Relaxed structures: amorphous In52Zn25Ga13W10 oxide

A learned potential made each cell by melting and quenching, and DFT then relaxed it at 0 K.

A cell of the glass, with its volume free (Ga5In21O61W4Zn10), relaxed in r2SCAN+rVV10:
101
Lattice="10.9045 0 0 0 10.9045 0 0 0 10.9045" pbc="T T T"
O 7.42 0.14 0.192
O 10.238 6.898 0.518
O 4.792 9.716 0.519
O 10.851 2.201 0.593
O 7.755 2.869 0.782
O 7.547 6.01 0.778
In 0.727 9.149 0.905
O 5.16 1.921 1.088
O 2.521 7.955 1.128
O 9.604 10.186 1.209
O 3.808 4.642 1.257
Zn 0.953 3.731 1.377
Zn 6.826 1.172 1.716
O 9.924 4.494 1.794
O 5.14 7.111 1.767
Zn 10.119 0.985 1.943
O 1.112 10.901 2.006
Ga 8.163 4.056 2.177
W 10.414 6.378 2.21
W 6.827 6.74 2.278
O 7.428 8.455 2.253
In 3.109 6.237 2.366
In 4.226 9.127 2.363
O 2.128 2.513 2.599
In 4.242 3.14 2.569
O 1.133 5.462 2.603
O 6.536 4.805 2.802
O 0.263 7.974 2.795
O 3.46 0.089 3.035
O 8.856 6.391 3.135
O 7.765 0.579 3.27
W 1.805 0.875 3.448
Ga 7.441 9.693 3.608
O 10.799 1.472 3.788
O 8.444 3.259 3.813
O 3.394 7.832 3.815
O 3.85 4.825 3.993
O 5.619 9.675 4.001
O 5.359 2.252 4.079
O 6.345 6.871 4.254
Zn 1.533 8.293 4.406
O 1.146 10.172 4.525
In 4.54 0.44 4.921
In 7.275 1.952 4.942
In 5.764 4.96 4.866
O 8.651 9.291 4.899
In 10.103 3.284 4.982
O 2.608 1.358 5.105
In 10.156 10.724 5.119
In 4.961 8.064 5.436
O 1.111 3.584 5.471
O 1.283 6.75 5.496
In 2.568 5.053 5.656
O 9.128 1.553 5.962
O 3.757 9.719 6.035
O 6.7 3.796 6.294
O 5.978 0.966 6.42
O 9.468 4.74 6.369
O 4.366 6.271 6.528
Zn 10.748 6.171 6.645
In 1.852 2.302 6.943
O 3.553 3.484 6.94
O 6.369 8.654 6.921
In 8.427 8.671 6.937
O 10.158 10.016 7.048
In 5.363 2.733 7.629
Ga 8.158 4.381 7.598
Ga 2.82 9.958 7.573
O 1.409 5.396 7.741
O 1.734 0.469 7.843
Zn 9.104 0.97 7.803
Zn 2.794 6.726 7.84
O 9.745 7.35 7.895
In 6.016 10.439 8.037
O 7.367 5.917 8.306
O 2.04 8.426 8.283
Zn 0.174 8.839 8.261
Zn 5.501 6.002 8.442
O 0.387 2.723 8.497
O 7.965 2.744 8.508
O 8.019 10.284 8.482
O 4.209 9.916 8.827
Ga 0.535 4.494 9.059
O 5.573 1.319 9.189
O 5.305 4.104 9.284
O 9.625 4.747 9.412
O 3.939 6.541 9.454
O 9.765 0.733 9.644
In 8.743 6.613 9.802
In 1.054 1.123 9.859
O 10.457 9.145 10.047
O 2.868 2.236 10.095
In 9.275 2.789 10.204
In 3.424 4.326 10.174
In 3.485 8.476 10.226
O 7.885 8.445 10.27
Zn 6.219 2.796 10.431
W 8.731 10.045 10.4
In 4.073 0.606 10.602
O 1.446 4.73 10.619
O 2.122 10.332 10.553

A cell of the glass, with its volume free (Ga5In21O61W4Zn10), relaxed in r2SCAN+rVV10:
101
Lattice="10.9198 0 0 0 10.9198 0 0 0 10.9198" pbc="T T T"
O 9.957 8.132 0.335
Zn 5.969 2.019 0.418
In 4.646 7.663 0.441
O 7.725 9.994 0.604
Zn 2.121 10.115 0.61
O 1.241 5.866 0.78
O 2.485 8.221 0.756
W 9.556 9.807 0.79
W 0.121 4.375 0.968
O 10.03 2.674 1.154
In 3.264 4.29 1.164
O 5.965 6.063 1.245
O 5.175 9.436 1.282
O 0.264 10.783 1.395
O 2.969 0.51 1.776
O 1.562 3.421 2.048
O 5.891 1.34 2.163
Ga 2.021 7.229 2.279
O 7.814 7.537 2.34
Zn 6.919 9.313 2.344
O 10.15 4.875 2.434
O 7.162 4.109 2.698
O 3.074 5.771 2.713
O 9.12 9.843 2.68
In 1.474 1.313 2.934
W 6.951 5.965 2.891
In 4.114 10.292 3.049
In 9.018 3.13 3.056
O 4.439 3.467 3.051
O 0.599 7.841 3.23
O 3.177 8.369 3.509
W 5.734 2.331 3.702
O 7.722 1.665 3.919
O 10.58 1.802 3.91
In 9.518 7.855 3.86
O 5.844 9.634 3.91
O 5.645 6.39 3.98
O 8.414 5.989 4.109
In 2.806 4.443 4.261
In 9.295 0.098 4.427
O 2.33 10.751 4.458
O 2.121 2.526 4.61
Ga 1.529 9.011 4.553
O 4.743 1.177 4.658
O 10.747 9.591 5.01
In 4.097 7.313 5.15
O 6.256 3.338 5.18
O 9.364 3.708 5.244
O 8.298 9.081 5.206
Ga 0.288 3.1 5.291
O 1.032 4.83 5.379
O 3.886 5.284 5.846
In 6.488 9.746 5.815
Zn 7.989 2.418 5.93
O 10.071 7.033 5.879
O 2.189 7.896 5.939
Ga 9.017 5.459 5.971
In 2.793 1.239 6.115
O 8.714 0.672 6.366
O 7.357 5.855 6.599
O 5.285 8.139 6.633
Zn 6.164 4.401 6.748
In 0.945 6.459 6.766
O 0.74 2.219 6.882
In 9.698 8.962 6.863
Zn 10.158 1.018 7.603
O 3.512 2.781 7.627
Ga 3.612 4.621 7.574
O 6.068 10.521 7.595
O 3.263 0.071 7.714
O 7.217 2.912 7.711
O 9.866 4.935 7.732
O 0.064 10.255 7.756
In 6.618 7.142 8.067
Zn 4.471 9.344 8.102
Zn 6.486 1.28 8.227
O 2.029 5.287 8.249
O 5.196 5.226 8.282
O 8.412 8.242 8.303
In 0.568 3.72 8.409
Zn 1.71 9.894 8.472
O 0.358 7.34 8.677
O 9.943 2.335 9.027
O 2.948 8.576 9.028
In 8.472 3.867 9.165
In 3.532 1.569 9.386
O 7.567 5.841 9.535
In 9.438 6.878 9.52
O 5.655 8.291 9.598
O 5.478 0.808 9.879
In 2.034 6.918 9.864
O 1.869 0.454 10.028
O 9.749 10.747 10.197
In 5.771 4.867 10.316
O 1.206 3.342 10.408
Zn 6.133 9.991 10.412
O 9.975 4.974 10.491
In 0.112 1.452 10.645
O 7.139 3.338 10.663
O 3.789 5.874 10.662
O 4.322 3.128 10.75

A cell of the glass, with its volume free (Ga5In21O61W4Zn10), relaxed in r2SCAN+rVV10:
101
Lattice="10.9167 0 0 0 10.9167 0 0 0 10.9167" pbc="T T T"
In 1.246 9.961 0.033
Zn 2.14 2.689 0.053
Zn 9.312 1.376 0.27
O 4.1 3.025 0.343
O 6.255 5.357 0.721
O 0.026 8.523 0.822
O 8.21 8.722 0.85
O 4.509 10.791 0.817
O 8.974 5.893 0.974
O 10.778 0.407 1.108
In 4.186 4.99 1.191
In 4.046 8.694 1.183
In 6.639 10.395 1.25
O 9.756 3.425 1.352
O 0.875 5.582 1.373
In 7.089 7.086 1.541
In 4.099 1.543 2.025
O 2.21 2.483 2.034
O 3.598 6.854 1.952
O 8.308 0.415 2.09
O 2.222 9.594 2.142
In 9.695 9.589 2.135
W 10.391 4.991 2.19
O 6.131 1.471 2.549
In 0.241 1.86 2.547
O 5.842 8.791 2.466
O 4.013 4.448 3.186
O 0.312 3.83 3.374
W 7.712 1.681 3.536
O 9.801 6.156 3.538
O 3.838 0.124 3.64
O 6.691 6.305 3.593
O 7.657 3.471 3.682
Zn 2.263 3.733 3.751
O 8.323 8.729 3.756
O 0.086 9.394 3.821
O 9.577 1.46 3.948
In 3.249 6.547 3.925
W 2.37 10.073 3.917
O 1.33 0.771 3.96
Ga 6.6 8.142 4.074
Zn 5.504 4.771 4.415
O 3.148 8.505 4.541
Zn 8.274 5.208 4.597
O 1.782 5.493 4.884
In 9.839 8.009 4.881
O 7.26 0.888 5.034
In 10.771 0.19 5.348
O 2.747 2.923 5.406
O 9.706 4.275 5.579
O 4.422 6.102 5.633
O 5.941 8.809 5.585
O 5.504 3.389 5.753
O 1.734 10.063 5.837
O 4.558 0.91 5.949
Ga 0.285 5.195 5.891
O 7.654 5.984 6.292
In 6.114 10.673 6.431
O 10.628 6.939 6.471
O 9.985 9.507 6.487
W 3.858 2.395 6.667
Zn 9.372 2.808 6.671
In 4.584 7.852 6.832
O 10.709 1.534 6.866
Zn 2.904 5.352 6.879
In 6.517 4.478 7.196
In 1.098 8.583 7.182
O 1.116 4.615 7.433
O 7.783 2.838 7.595
Zn 8.883 6.539 7.644
O 2.7 7.304 7.594
O 7.675 10.428 7.748
O 2.643 1.613 7.753
O 4.07 4.001 7.77
O 4.918 9.663 8.001
O 5.969 7.048 8.23
Ga 9.497 9.974 8.267
O 5.204 1.635 8.557
In 0.735 1.314 8.675
O 0.49 9.793 8.798
O 8.828 8.202 8.858
In 7.365 1.339 8.952
Ga 0.304 4.825 9.076
In 6.725 8.862 9.101
O 9.345 5.285 9.173
O 9.552 0.666 9.313
O 6.348 4.577 9.264
Zn 4.796 3.323 9.498
In 4.161 0.013 9.55
O 0.71 6.56 9.595
Zn 2.538 7.13 9.646
O 0.677 3.17 9.844
Ga 5.511 6.21 9.839
O 3.757 5.701 10.149
O 6.562 10.657 10.141
O 2.211 0.788 10.224
O 2.994 8.933 10.276
In 9.88 7.32 10.504
In 8.014 4.347 10.653
O 7.732 2.35 10.753
O 5.756 7.86 10.799

A cell of the glass, with its volume free (Ga6In20O61W4Zn10), relaxed in r2SCAN+rVV10:
101
Lattice="10.8615 0 0 0 10.8615 0 0 0 10.8615" pbc="T T T"
O 3.27 0.782 0.019
Zn 0.606 7.878 0.186
O 9.681 8.854 0.283
In 7.097 4.838 0.383
In 10.694 10.686 0.358
O 0.928 4.483 0.486
O 7.112 7.043 0.517
O 6.323 1.618 0.647
O 8.757 0.694 0.729
In 1.875 2.55 0.669
O 4.448 9.072 0.903
O 4.062 5.684 0.981
O 9.88 6.382 1.013
Ga 2.791 10.159 1.15
O 8.636 3.663 1.221
Zn 2.051 5.839 1.253
O 3.8 2.658 1.725
O 1.914 7.749 1.687
Zn 4.015 7.456 1.908
In 8.591 7.793 1.9
In 10.273 4.55 2.011
O 6.113 4.139 2.126
O 1.021 10.643 2.139
O 0.452 2.532 2.267
In 7.528 2.325 2.351
Zn 5.604 9.884 2.351
Ga 4.252 4.379 2.569
O 3.697 10.751 2.715
O 2.393 4.825 2.889
O 7.409 9.281 2.881
O 6.017 1.018 3.212
O 9.41 1.039 3.275
Zn 1.05 8.751 3.284
O 7.812 6.436 3.48
O 4.859 8.299 3.475
O 9.97 8.292 3.565
W 0.478 1.357 3.688
W 4.262 1.343 3.757
Zn 6.693 4.885 3.904
O 2.263 1.557 3.978
O 10.629 5.233 4.031
O 7.887 3.387 4.127
O 4.808 5.584 4.089
In 8.978 10.052 4.058
O 4.434 3.1 4.205
Zn 6.551 7.845 4.166
Ga 1.605 5.652 4.301
O 1.911 7.464 4.504
O 0.458 10.474 4.633
Zn 3.814 7.387 4.775
In 9.298 6.765 4.896
O 10.783 2.428 5.03
O 4.417 0.672 5.393
In 8.293 2.079 5.573
O 8.421 0.074 5.779
O 7.556 7.861 5.844
In 4.278 4.523 5.914
O 2.069 4.748 5.864
In 0.038 4.15 6.312
O 4.387 6.774 6.499
O 6.368 4.837 6.59
O 10.252 6.144 6.608
In 0.839 10.257 6.677
O 6.502 2.084 6.798
O 10.017 8.998 6.987
O 9.079 3.245 7.095
O 5.947 10.3 7.113
O 4.072 2.858 7.173
In 6.396 6.748 7.344
O 1.713 8.461 7.342
In 8.014 9.599 7.322
W 5.108 0.983 7.359
O 0.623 1.202 7.508
Ga 0.119 7.543 7.551
O 3.268 0.516 7.764
In 2.282 2.415 8.147
In 7.111 3.735 8.2
In 3.318 7.399 8.16
O 0.609 3.713 8.305
O 7.437 8.059 8.633
In 9.973 2.092 8.714
O 8.611 0.169 8.817
O 4.283 8.995 8.927
O 5.538 1.197 9.14
O 5.177 6.407 9.134
O 8.019 5.263 9.335
O 10.842 6.96 9.303
O 2.574 5.903 9.352
Zn 3.042 10.331 9.384
Zn 0.791 5.155 9.536
O 8.03 2.455 9.56
O 3.164 3.238 9.935
In 8.822 7.078 9.93
O 5.614 3.843 10.044
Ga 4.125 5.038 9.996
In 5.709 8.216 10.198
W 7.515 0.72 10.311
O 0.406 1.586 10.309
O 1.607 9.588 10.538
O 6.792 9.966 10.505
Ga 4.658 2.205 10.804

A cell of the glass, with its volume free (Ga5In21O61W4Zn10), relaxed in r2SCAN+rVV10:
101
Lattice="10.8777 0 0 0 10.8777 0 0 0 10.8777" pbc="T T T"
W 6.87 8.374 0.02
O 8.238 3.981 0.191
Zn 9.835 7.459 0.176
O 2.62 9.943 0.346
O 4.442 5.205 0.42
O 8.33 0.525 0.556
O 0.323 8.813 0.649
Ga 6.741 1.478 0.813
In 3.613 7.012 0.825
In 10.266 4.377 0.853
In 6.469 4.785 0.919
O 5.176 8.304 0.916
In 3.544 0.704 1.088
O 5.522 2.88 1.092
O 5.472 0.11 1.198
O 10.875 1.304 1.198
Zn 3.298 3.839 1.179
O 7.587 8.986 1.594
O 1.281 3.711 1.734
O 10.216 6.404 1.955
In 8.76 10.747 2.511
O 2.498 6.873 2.575
In 0.652 7.985 2.577
O 2.223 1.155 2.68
O 7.358 1.701 2.74
W 0.65 2.16 2.652
O 9.82 3.529 2.726
In 5.672 9.607 2.737
O 6.642 4.736 3.033
O 3.743 3.709 3.051
O 3.486 9.394 3.081
In 5.562 2.779 3.341
O 10.084 9.297 3.473
O 5.3 7.617 3.614
O 10.185 1.114 3.659
In 9.539 5.414 3.698
O 4.918 0.621 3.854
Zn 8.669 2.527 4.023
In 2.394 4.753 4.093
Ga 6.405 6.192 4.141
O 7.292 10.019 4.098
O 8.131 6.877 4.161
Zn 3.129 0.257 4.285
O 1.036 2.911 4.345
W 3.506 8.018 4.375
O 1.582 8.277 4.583
O 0.571 5.643 4.697
Zn 0.088 10.552 4.853
O 3.552 6.307 5.016
In 8.622 8.692 5.067
In 6.297 0.531 5.444
O 9.043 4.221 5.394
O 1.799 0.1 5.54
O 5.47 2.659 5.482
O 7.944 1.744 5.624
O 4.042 8.953 5.769
O 6.144 5.627 5.868
Ga 0.882 7.095 5.862
In 0.408 3.596 6.222
O 2.552 4.112 6.166
O 10.034 7.523 6.293
O 9.679 10.21 6.273
Zn 3.894 2.773 6.553
In 6.99 3.696 6.631
Zn 9.194 5.826 6.598
O 7.543 8.35 6.934
Zn 9.179 1.249 7.045
O 2.017 6.887 7.233
O 0.164 1.859 7.33
Ga 6.56 6.827 7.304
O 5.627 10.781 7.296
In 3.659 5.558 7.425
In 1.705 0.436 7.553
O 10.611 4.926 7.656
Zn 4.494 9.105 7.79
O 5.103 3.975 7.88
O 7.791 5.578 7.919
O 4.907 7.184 7.988
In 9.308 8.986 8.021
O 3.052 1.925 8.107
O 8.175 2.749 8.056
O 2.696 9.644 8.505
O 8.59 0.068 8.647
Ga 6.728 0.138 8.764
In 1 6.151 8.91
O 0.187 8.246 8.916
In 9.02 4.286 9.101
O 2.494 4.686 9.098
Zn 1.613 2.972 9.3
O 0.574 10.803 9.427
In 4.568 2.804 9.472
O 6.132 9.375 9.529
O 6.15 1.509 9.817
O 10.659 3.018 9.991
O 8.55 8.465 10.017
W 1.523 9.214 9.985
In 9.839 1.093 10.15
O 10.271 5.791 10.193
O 2.299 7.474 10.163
O 3.012 2.333 10.795
O 6.914 6.588 10.775

A cell of the glass, with its volume free (Ga5In21O61W4Zn10), relaxed in r2SCAN+rVV10:
101
Lattice="10.9651 0 0 0 10.9651 0 0 0 10.9651" pbc="T T T"
Zn 2.587 2.263 0.107
O 2.869 7.256 0.114
O 6.99 0.809 0.321
In 7.338 4.588 0.342
O 10.147 9.906 0.563
O 9.311 7.244 0.731
O 2.173 9.659 0.684
O 2.676 4.218 0.877
In 10.632 5.599 0.957
O 6.537 6.438 0.951
In 5.366 1.815 1.226
O 5.179 8.838 1.212
In 9.488 1.245 1.284
In 7.027 10.043 1.615
O 3.335 1.285 1.666
O 6.21 3.607 1.73
O 0.429 1.001 2.122
In 0.636 9.889 2.185
In 3.836 10.035 2.258
O 8.822 2.946 2.397
O 0.39 3.94 2.376
O 1.258 6.366 2.381
Zn 8.074 6.984 2.443
W 2.443 4.96 2.494
Zn 5.361 7.185 2.543
O 8.571 0.094 2.672
O 5.66 0.226 2.8
O 3.985 5.776 2.767
O 9.548 5.705 2.876
In 2 1.582 3.32
O 7.462 8.708 3.25
O 10.537 8.6 3.365
W 9.861 3.852 3.54
O 2.252 10.329 3.546
In 6.428 4.121 3.726
O 6.65 6.219 3.73
O 2.485 3.729 3.826
O 4.514 8.535 3.804
Zn 9.059 9.726 3.949
O 4.997 2.557 4.029
In 0.231 6.97 4.393
Ga 6.036 1.107 4.465
Zn 6.156 9.286 4.627
O 10.532 2.452 4.688
O 8.407 4.24 4.685
O 0 4.935 4.964
O 2.13 6.873 5.152
Ga 3.361 8.19 5.183
O 2.526 1.66 5.339
O 7.434 1.869 5.362
O 5.15 10.848 5.529
O 5.643 4.52 5.679
In 4.006 3.224 5.819
In 6.321 6.488 5.792
O 9.318 10.239 5.772
Ga 3.338 0.173 6.097
In 9.329 1.274 6.141
In 0.869 3.397 6.243
Zn 9.423 5.349 6.194
O 6.935 8.488 6.273
O 10.212 7.226 6.399
O 4.5 7.231 6.452
O 3.129 9.407 6.527
O 2.595 4.297 6.876
In 7.045 3.427 7.049
O 7.72 5.505 7.011
Zn 2.901 6.19 6.96
In 8.879 8.707 7.105
O 0.186 1.668 7.287
O 5.162 2.709 7.575
O 10.519 4.474 7.688
In 5.196 8.991 7.689
O 3.124 0.905 7.801
O 8.474 2.153 7.909
In 0.006 6.439 8.441
O 6.134 10.745 8.441
Ga 1.423 0.968 8.485
O 2.026 7.023 8.512
Zn 4.796 1.096 8.736
Zn 7.408 6.178 8.81
O 6.151 7.587 8.901
O 9.187 9.823 8.862
O 9.088 7.261 8.963
O 1.343 10.182 9.095
Zn 4.925 3.821 9.223
In 7.853 0.561 9.333
In 10.252 3.15 9.336
O 6.852 4.348 9.309
O 3.777 9.015 9.351
O 4.197 5.489 9.611
O 1.242 2.272 9.768
W 2.084 8.798 10.014
O 0.729 5.209 10.137
Ga 2.477 5.741 10.061
O 0.34 8.009 10.112
O 9.512 1.456 10.258
O 4.451 2.238 10.31
W 9.353 8.663 10.464
In 5.048 7.351 10.599
O 7.653 9.049 10.842
O 9.319 4.33 10.883
